Relaxed surfaces of MoS2P2 (P63/mmc)

Miller indices refer to the conventional cell with roughly a = 3.2 Å, c = 21.5 Å. A slab's termination, or an adsorbate's site, needn't be the most stable one. Unless it was free, the lattice is the bulk crystal's, which may come from another functional.

A (0001) slab (2 Mo, 4 P and 4 S atoms), relaxed in r2SCAN+rVV10 with the first 5 atoms held:
10
Lattice="3.2087 0 0 -1.6044 2.7788 0 0 0 32.8869" pbc="T T F"
S 0 1.853 11.744
Mo 1.604 0.926 13.29
S 0 1.853 14.836
P 1.604 0.926 18.051
P 0 1.853 19.29
P 0 1.853 7.291
P 1.604 0.926 8.529
S 1.604 0.926 22.506
Mo 0 1.853 24.051
S 1.604 0.926 25.596

A (1 1 -2 14) slab (20 Mo, 40 P and 40 S atoms), relaxed in r2SCAN+rVV10:
100
Lattice="5.5576 0 0 0 31.1081 0 0 0 25.6919" pbc="T T F"
S 4.213 10.66 7.028
P 5.134 0.648 7.099
P 3.201 16.263 7.142
S 1.832 7.882 7.346
S 0.773 23.442 7.409
Mo 0.565 9.759 7.806
S 2.935 25.32 7.836
P 1.502 0.17 8.191
P 1.274 15.78 8.233
S 4.624 6.649 8.418
P 0.496 2.1 8.492
P 2.281 17.708 8.542
Mo 3.933 8.862 8.587
S 3.683 22.183 8.562
Mo 4.674 24.357 8.71
P 4.114 1.054 9.007
P 4.22 16.654 9.053
S 1.833 5.471 9.545
P 3.736 14.527 9.641
S 0.957 21.146 9.594
Mo 1.879 23.367 9.626
P 4.596 30.04 9.615
Mo 0.906 7.66 9.662
S 1.853 9.967 9.711
S 0.765 25.58 9.726
P 0.983 30.741 10.317
P 1.794 15.226 10.353
S 4.593 4.344 10.597
P 0.852 13.222 10.622
P 1.924 28.742 10.619
Mo 3.661 6.552 10.682
S 3.74 19.927 10.685
S 4.633 8.802 10.797
Mo 4.652 22.131 10.779
S 3.68 24.341 10.889
P 4.686 14.213 11.639
P 3.649 29.752 11.616
S 1.822 3.129 11.669
S 0.957 18.775 11.717
Mo 0.897 5.352 11.757
P 3.734 12.186 11.827
Mo 1.893 20.991 11.81
P 4.606 27.73 11.829
S 1.822 7.564 11.859
S 0.966 23.212 11.853
P 1.832 13.001 12.633
P 0.946 28.552 12.634
S 4.602 1.976 12.697
Mo 3.671 4.19 12.806
S 3.738 17.578 12.793
S 4.599 6.411 12.899
Mo 4.666 19.8 12.886
S 3.735 22.014 12.995
P 0.947 10.989 13.059
P 1.833 26.545 13.058
S 1.812 0.778 13.839
S 0.957 16.425 13.833
Mo 0.886 2.999 13.882
P 4.602 11.803 13.865
Mo 1.882 18.638 13.935
P 3.731 27.367 13.863
S 1.822 5.214 13.975
S 0.957 20.86 14.023
P 3.651 9.776 14.053
P 4.687 25.345 14.076
S 4.657 30.756 14.803
Mo 3.684 1.858 14.913
S 3.704 15.187 14.895
S 4.596 4.062 15.007
Mo 4.675 17.437 15.01
P 1.927 10.768 15.07
S 3.744 19.645 15.094
P 0.855 26.356 15.073
P 0.985 8.764 15.339
P 1.796 24.356 15.375
S 0.926 14.023 15.981
Mo 1.872 16.329 16.03
S 2.014 29.517 15.966
Mo 0.9 0.622 16.066
S 1.822 2.843 16.098
P 4.6 9.463 16.051
S 0.946 18.518 16.147
P 3.74 25.057 16.077
P 4.116 7.335 16.639
P 4.222 22.935 16.685
Mo 3.663 30.74 16.982
S 4.653 1.806 17.13
P 0.497 6.281 17.15
Mo 4.404 15.127 17.104
P 2.282 21.889 17.2
S 3.713 17.34 17.274
P 1.504 8.209 17.459
P 1.277 23.82 17.5
Mo 2.213 14.23 17.886
S 5.402 29.778 17.856
S 2.006 0.547 18.282
S 0.947 16.107 18.346
P 5.135 7.726 18.55
P 3.203 23.341 18.593
S 4.123 13.329 18.664

A (10-19) slab (14 Mo, 28 P and 28 S atoms), relaxed in r2SCAN+rVV10 with the first 32 atoms held:
70
Lattice="3.2087 0 0 1.6044 32.9953 0 0 0 28.1008" pbc="T T F"
S 1.604 13.031 11.217
S 1.604 1.007 11.446
P 1.604 5.913 11.466
P 3.209 24.272 11.499
Mo 3.209 31.59 11.483
S 3.209 17.154 11.748
S 3.209 27.774 12.728
P 3.209 6.019 13.009
S 3.209 10.925 13.03
Mo 3.209 13.338 12.993
P 3.209 20.656 12.977
P 3.209 3.807 13.279
P 1.604 22.166 13.312
Mo 1.604 29.484 13.295
S 1.604 31.897 13.258
S 1.604 15.048 13.56
S 1.604 25.668 14.54
P 1.604 3.913 14.822
S 1.604 8.819 14.842
Mo 1.604 11.231 14.806
P 1.604 18.549 14.789
P 1.604 1.701 15.091
P 3.209 20.06 15.124
Mo 3.209 27.378 15.108
S 3.209 29.79 15.071
S 3.209 12.942 15.373
S 3.209 23.561 16.353
P 3.209 1.807 16.635
Mo 3.209 9.125 16.618
P 3.209 16.443 16.602
S 3.209 6.713 16.655
S 1.604 27.684 16.883
S 3.209 1.073 7.283
S 1.604 17.277 7.65
P 3.209 28.879 7.677
P 1.604 27.514 7.834
P 1.604 10.792 7.912
Mo 1.604 2.673 7.967
S 3.209 31.975 9.123
P 3.209 10.297 9.19
S 3.209 15.147 9.413
Mo 3.209 17.555 9.393
P 3.209 24.99 9.365
S 3.209 3.11 9.649
Mo 3.209 0.686 9.683
P 3.209 8.091 9.675
P 1.604 26.473 9.815
S 1.604 19.246 9.936
S 1.604 29.881 10.913
P 1.604 22.763 11.141
P 1.604 8.158 11.217
Mo 1.604 15.438 11.195
Mo 1.604 25.278 16.908
P 1.604 32.557 16.882
P 1.604 17.939 16.976
S 1.604 10.835 17.176
S 1.604 21.469 18.171
S 1.604 4.608 18.446
Mo 1.604 7.034 18.417
P 3.209 32.623 18.424
P 3.209 15.366 18.556
P 1.604 14.001 18.689
Mo 3.209 23.161 18.709
S 3.209 25.57 18.689
P 3.209 30.416 18.906
S 3.209 8.739 18.986
Mo 3.209 5.04 20.129
P 1.604 29.915 20.181
S 1.604 23.442 20.452
S 1.604 6.642 20.811

A (10-13) slab (20 Mo, 40 P and 40 S atoms), relaxed in r2SCAN+rVV10 with the first 38 atoms held:
100
Lattice="6.4174 0 0 1.6044 23.0806 0 0 0 27.6704" pbc="T T F"
S 1.604 21.973 11.49
S 4.813 21.973 11.49
P 1.604 6.932 11.624
P 4.813 6.932 11.624
S 3.209 10.265 11.922
S 6.417 10.265 11.922
P 1.604 18.305 12.056
P 4.813 18.305 12.056
P 3.209 16.815 12.472
P 6.417 16.815 12.472
S 3.209 1.775 12.607
S 6.417 1.775 12.607
P 1.604 5.108 12.904
P 4.813 5.108 12.904
S 3.209 13.148 13.039
S 6.417 13.148 13.039
Mo 1.604 11.372 13.344
Mo 4.813 11.372 13.344
Mo 1.604 22.745 13.776
Mo 4.813 22.745 13.776
S 3.209 20.969 14.081
S 6.417 20.969 14.081
P 3.209 5.929 14.216
P 6.417 5.929 14.216
S 1.604 9.262 14.513
S 4.813 9.262 14.513
P 3.209 17.302 14.647
P 6.417 17.302 14.647
P 1.604 15.812 15.064
P 4.813 15.812 15.064
S 1.604 0.771 15.198
S 4.813 0.771 15.198
P 3.209 4.104 15.496
P 6.417 4.104 15.496
S 1.604 12.144 15.63
S 4.813 12.144 15.63
Mo 3.209 10.368 15.935
Mo 6.417 10.368 15.935
S 6.417 12.97 6.77
S 4.812 2.383 6.977
P 4.884 7.308 7.439
S 3.208 14.711 7.468
P 1.538 8.05 7.595
P 6.418 20.931 8.039
Mo 1.606 13.334 8.369
Mo 4.806 13.328 8.368
Mo 3.409 1.627 8.688
Mo 6.218 1.628 8.688
P 3.227 7.616 8.685
S 1.604 0.009 8.814
P 6.302 7.947 8.963
S 6.418 22.848 8.968
P 3.207 19.584 9.209
S 1.641 11.25 9.329
S 4.772 11.239 9.325
P 1.616 18.273 9.796
P 4.8 18.276 9.796
P 6.417 19.784 9.849
S 1.605 2.771 9.875
S 4.813 2.811 10.159
P 3.193 6.113 10.312
P 6.432 6.14 10.283
S 1.564 14.204 10.489
S 4.849 14.205 10.486
Mo 3.209 12.394 10.787
Mo 6.413 12.362 10.773
Mo 4.813 0.646 11.206
Mo 1.604 0.675 11.181
Mo 3.211 21.75 16.326
Mo 6.416 21.728 16.353
S 1.604 19.952 16.643
S 4.812 19.952 16.65
P 1.59 4.885 16.845
P 4.829 4.922 16.812
S 6.413 8.145 17.053
S 3.212 8.232 17.17
P 1.596 16.226 17.247
P 4.824 16.23 17.326
P 3.182 14.742 17.669
P 6.447 14.718 17.662
S 1.596 22.816 17.78
S 4.823 22.832 17.78
P 1.724 3.056 18.134
S 3.199 11.046 18.304
S 6.434 11.194 18.281
P 4.799 3.395 18.414
Mo 1.465 9.344 18.453
Mo 4.952 9.357 18.453
Mo 1.664 20.713 18.887
Mo 4.751 20.726 18.889
S 3.206 18.965 19.139
P 6.479 2.882 19.48
P 3.144 3.647 19.672
P 6.906 15.041 19.901
P 2.72 15.061 19.902
S 6.414 19.872 20.228
P 1.621 13.233 20.254
S 3.206 21.845 20.259
S 1.562 8.531 20.396
S 4.868 8.509 20.381
